Cu7Sn (Fm-3m)

The starting structure is a guess, made by putting other elements into a known structure and scaling its cell.

Method
VASP relaxed the cell in r2SCAN, with PBE PAW potentials (Cu, Sn_d), a 500 eV cutoff, Gaussian smearing of 0.1 eV. That geometry also served for the hybrid HSE06 (VASP). A copy was also relaxed with the machine-learned potential SevenNet-0.

Computing times, on virtual CPUs of a shared Intel Xeon server
Method | k-points | One run
r2SCAN (VASP) | 9×9×9 | not given
r2SCAN (GPAW) | 9×9×9 | 2.4 min on 4 CPUs
r2SCAN-L (VASP) | 9×9×9 | not given
rSCAN (VASP) | 9×9×9 | not given
HSE06 (VASP) | 8×8×8 | not given
SevenNet-0 | n/a | under 1 s on 1 CPU
One run is the wall time to compute the 8-atom cell from scratch, at fixed geometry with those k-points, plus any analysis of its bands, orbitals and charges, which differs between methods. HSE06 (VASP) takes its exact exchange from every second k-point along each axis.

HSE06 tends to make a metal's bands too wide and its moments too large, so a GGA is often nearer to measurement. The density of states is a broadened average over interpolated bands, and can be 20% or more from the value at the Fermi level itself.

Structure
{"space_group": "Fm-3m (No. 225)", "abc_angstrom": [7.428, 7.428, 7.428], "angles": [90, 90, 90], "sites": [["Cu", "4a", 0, 0, 0], ["Cu", "24d", 0, 0.25, 0.25], ["Sn", "4b", 0, 0, 0.5]]}

Properties
Property | r2SCAN | HSE06 | SevenNet-0
Formation energy (eV/atom) | 0.055 | n/a | 0.061
Volume per atom (Å³) | 12.81 | n/a | 13.23
Bulk modulus (GPa) | 143 | n/a | 114
Density of states at E_F (states/eV per atom) | 0.28 | 0.21 | n/a
Shear modulus (GPa) | 43 | n/a | 30
Debye temperature from elasticity (K) | 310 | n/a | 261

It has no band gap in r2SCAN, and the states at the Fermi level are mainly Cu d and Cu p. It has none in HSE06 either. Local-orbital vdW-DF2 in the program SIESTA disagrees on the volume per atom, giving 14.41 Å³.

Stability
At 0 K, SevenNet-0 finds no imaginary vibration in a supercell of 64 atoms. In r2SCAN it is unstable against its elements.